Relaxed structures: R-3m Ca2AsI(0001) on Fd-3m Si(111)

6 cells of Ca2AsI(0001) on 8 of Si(111), with [1-100] along [10-1]; the film is strained by +1.4% and +1.4% in the plane and −1.1% along its normal. The learned potential PET-MAD placed the film on the substrate, for up to three pairs of terminations. DFT then relaxed up to 6 Å on each side of the interface, with the rest of the substrate held and the rest of the film rigid, and the same atoms of each slab alone.

The interface (18 As, 36 Ca, 8 H, 18 I and 128 Si atoms), relaxed in r2SCAN+rVV10:
208
Lattice="7.6806 0 0 0 13.3032 0 0 0 61.44" pbc="T T F"
H 0.012 0.006 6.899
H 3.852 0.006 6.899
H 1.932 3.332 6.899
H 5.772 3.332 6.899
H 0.012 6.657 6.899
H 3.852 6.657 6.899
H 1.932 9.983 6.899
H 5.772 9.983 6.899
Si 0.009 0.004 8.393
Si 3.849 0.004 8.393
Si 1.929 3.33 8.393
Si 5.769 3.33 8.393
Si 0.009 6.655 8.393
Si 3.849 6.655 8.393
Si 1.929 9.981 8.393
Si 5.769 9.981 8.393
Si 1.928 1.111 9.149
Si 5.768 1.111 9.149
Si 0.008 4.437 9.149
Si 3.848 4.437 9.149
Si 1.928 7.763 9.149
Si 5.768 7.763 9.149
Si 0.008 11.088 9.149
Si 3.848 11.088 9.149
Si 1.929 1.112 11.498
Si 5.77 1.112 11.498
Si 0.009 4.438 11.498
Si 3.85 4.438 11.498
Si 1.929 7.764 11.498
Si 5.77 7.764 11.498
Si 0.009 11.09 11.498
Si 3.85 11.09 11.498
Si 0.01 2.22 12.277
Si 3.85 2.22 12.277
Si 1.93 5.546 12.277
Si 5.77 5.546 12.277
Si 0.01 8.872 12.277
Si 3.85 8.872 12.277
Si 1.93 12.198 12.277
Si 5.77 12.198 12.277
Si 0 2.217 14.624
Si 3.84 2.217 14.624
Si 1.92 5.543 14.624
Si 5.76 5.543 14.624
Si 0 8.869 14.624
Si 3.84 8.869 14.624
Si 1.92 12.195 14.624
Si 5.76 12.195 14.624
Si 0 0 15.408
Si 3.84 0 15.408
Si 1.92 3.326 15.408
Si 5.76 3.326 15.408
Si 0 6.652 15.408
Si 3.84 6.652 15.408
Si 1.92 9.977 15.408
Si 5.76 9.977 15.408
Si 0 0 17.76
Si 3.84 0 17.76
Si 1.92 3.326 17.76
Si 5.76 3.326 17.76
Si 0 6.652 17.76
Si 3.84 6.652 17.76
Si 1.92 9.977 17.76
Si 5.76 9.977 17.76
Si 1.92 1.109 18.544
Si 5.76 1.109 18.544
Si 0 4.434 18.544
Si 3.84 4.434 18.544
Si 1.92 7.76 18.544
Si 5.76 7.76 18.544
Si 0 11.086 18.544
Si 3.84 11.086 18.544
Si 1.92 1.109 20.895
Si 5.76 1.109 20.895
Si 0 4.434 20.895
Si 3.84 4.434 20.895
Si 1.92 7.76 20.895
Si 5.76 7.76 20.895
Si 0 11.086 20.895
Si 3.84 11.086 20.895
Si 0 2.217 21.679
Si 3.84 2.217 21.679
Si 1.92 5.543 21.679
Si 5.76 5.543 21.679
Si 0 8.869 21.679
Si 3.84 8.869 21.679
Si 1.92 12.195 21.679
Si 5.76 12.195 21.679
Si 0 2.217 24.031
Si 3.84 2.217 24.031
Si 1.92 5.543 24.031
Si 5.76 5.543 24.031
Si 0 8.869 24.031
Si 3.84 8.869 24.031
Si 1.92 12.195 24.031
Si 5.76 12.195 24.031
Si 0 0 24.815
Si 3.84 0 24.815
Si 1.92 3.326 24.815
Si 5.76 3.326 24.815
Si 0 6.652 24.815
Si 3.84 6.652 24.815
Si 1.92 9.977 24.815
Si 5.76 9.977 24.815
Si 7.679 0.023 27.146
Si 3.858 0.003 27.188
Si 1.921 3.335 27.191
Si 5.771 3.316 27.177
Si 0.013 6.631 27.187
Si 3.884 6.662 27.175
Si 1.936 10.014 27.154
Si 5.754 9.956 27.151
Si 1.943 7.795 27.872
Si 7.656 11.098 27.874
Si 1.914 1.104 27.972
Si 5.782 1.101 28.003
Si 7.674 4.417 28.016
Si 3.86 4.452 27.97
Si 5.81 7.769 28.021
Si 3.87 11.086 27.973
Si 2.043 7.827 30.222
Si 7.528 11.123 30.229
Si 3.959 4.484 30.343
Si 3.981 11.004 30.325
Si 5.893 1.013 30.371
Si 1.778 1.137 30.351
Si 7.562 4.335 30.389
Si 5.648 7.66 30.466
Si 7.644 8.823 30.577
Si 3.869 2.159 30.737
Si 1.873 5.531 30.735
Si 1.942 12.104 30.713
Si 3.838 8.89 31.4
Si 5.75 12.168 31.441
Si 7.647 2.209 31.492
Si 5.795 5.516 31.479
I 1.712 11.489 33.243
I 3.977 2.191 33.313
I 1.702 6.162 33.257
Ca 2.992 8.834 34.733
Ca 6.64 6.47 34.831
Ca 6.645 11.209 34.81
Ca 6.771 2.191 34.968
Ca 2.936 0.05 35.305
Ca 2.936 4.317 35.319
As 0.308 8.839 36.129
As 4.2 6.647 36.418
As 4.203 11.029 36.41
As 0.298 4.384 36.485
As 0.299 13.295 36.473
As 4.237 2.184 36.756
Ca 1.575 6.721 37.743
Ca 5.527 8.841 37.734
Ca 1.577 10.959 37.735
Ca 1.551 2.183 37.989
Ca 5.497 4.469 37.962
Ca 5.5 13.203 37.955
I 6.741 2.186 40.101
I 2.9 4.404 40.101
I 6.741 6.621 40.101
I 2.9 8.838 40.101
I 6.741 11.055 40.101
I 2.9 13.272 40.101
Ca 4.181 2.186 42.343
Ca 0.341 4.403 42.343
Ca 4.181 6.62 42.343
Ca 0.341 8.837 42.343
Ca 4.181 11.055 42.343
Ca 0.341 13.272 42.343
As 1.621 2.186 43.766
As 5.461 4.403 43.766
As 1.621 6.62 43.766
As 5.461 8.838 43.766
As 1.621 11.055 43.766
As 5.461 13.272 43.766
Ca 6.742 2.186 45.187
Ca 2.902 4.403 45.187
Ca 6.742 6.62 45.187
Ca 2.902 8.837 45.187
Ca 6.742 11.055 45.187
Ca 2.902 13.272 45.187
I 4.18 2.186 47.428
I 0.34 4.404 47.428
I 4.18 6.621 47.428
I 0.34 8.838 47.428
I 4.18 11.055 47.428
I 0.34 13.272 47.428
Ca 1.562 2.182 49.624
Ca 1.562 6.617 49.624
Ca 1.562 11.051 49.624
Ca 5.531 4.4 49.708
Ca 5.531 8.834 49.708
Ca 5.531 13.268 49.708
As 2.911 4.398 50.949
As 2.911 8.832 50.949
As 2.911 13.267 50.949
As 6.739 2.183 51.21
As 6.739 6.617 51.21
As 6.739 11.052 51.21
Ca 4.045 2.179 52.417
Ca 4.045 6.613 52.417
Ca 4.045 11.048 52.417
Ca 0.524 4.4 52.609
Ca 0.524 8.835 52.609
Ca 0.524 13.269 52.609
I 1.755 2.185 54.596
I 1.755 6.62 54.596
I 1.755 11.054 54.596

The strained slab of R-3m Ca2AsI(0001) alone (18 As, 36 Ca and 18 I atoms), relaxed in r2SCAN+rVV10:
72
Lattice="7.6806 0 0 0 13.3032 0 0 0 35.84" pbc="T T F"
I 1.584 2.194 7.089
I 1.584 6.628 7.089
I 1.584 11.062 7.089
Ca 2.845 4.411 9.082
Ca 2.845 8.845 9.082
Ca 2.845 13.28 9.082
Ca 7.013 2.193 9.29
Ca 7.013 6.627 9.29
Ca 7.013 11.062 9.29
As 4.314 2.193 10.465
As 4.314 6.628 10.465
As 4.314 11.062 10.465
As 0.461 4.41 10.739
As 0.461 8.845 10.739
As 0.461 13.279 10.739
Ca 5.522 4.41 11.971
Ca 5.522 8.844 11.971
Ca 5.522 13.279 11.971
Ca 1.811 2.193 12.058
Ca 1.811 6.627 12.058
Ca 1.811 11.062 12.058
I 6.87 2.191 14.256
I 3.03 4.408 14.256
I 6.87 6.625 14.256
I 3.03 8.842 14.256
I 6.87 11.06 14.256
I 3.03 13.277 14.256
Ca 4.311 2.19 16.498
Ca 0.471 4.407 16.498
Ca 4.311 6.625 16.498
Ca 0.471 8.842 16.498
Ca 4.311 11.059 16.498
Ca 0.471 13.276 16.498
As 1.751 2.191 17.92
As 5.591 4.408 17.92
As 1.751 6.625 17.92
As 5.591 8.842 17.92
As 1.751 11.059 17.92
As 5.591 13.276 17.92
Ca 6.872 2.19 19.342
Ca 3.032 4.407 19.342
Ca 6.872 6.625 19.342
Ca 3.032 8.842 19.342
Ca 6.872 11.059 19.342
Ca 3.032 13.276 19.342
I 4.31 2.191 21.582
I 0.47 4.408 21.582
I 4.31 6.625 21.582
I 0.47 8.842 21.582
I 4.31 11.06 21.582
I 0.47 13.277 21.582
Ca 1.692 2.187 23.779
Ca 1.692 6.621 23.779
Ca 1.692 11.056 23.779
Ca 5.661 4.404 23.863
Ca 5.661 8.839 23.863
Ca 5.661 13.273 23.863
As 3.041 4.402 25.104
As 3.041 8.837 25.104
As 3.041 13.271 25.104
As 6.869 2.188 25.364
As 6.869 6.622 25.364
As 6.869 11.056 25.364
Ca 4.174 2.184 26.572
Ca 4.174 6.618 26.572
Ca 4.174 11.052 26.572
Ca 0.654 4.405 26.764
Ca 0.654 8.839 26.764
Ca 0.654 13.274 26.764
I 1.885 2.19 28.751
I 1.885 6.624 28.751
I 1.885 11.059 28.751
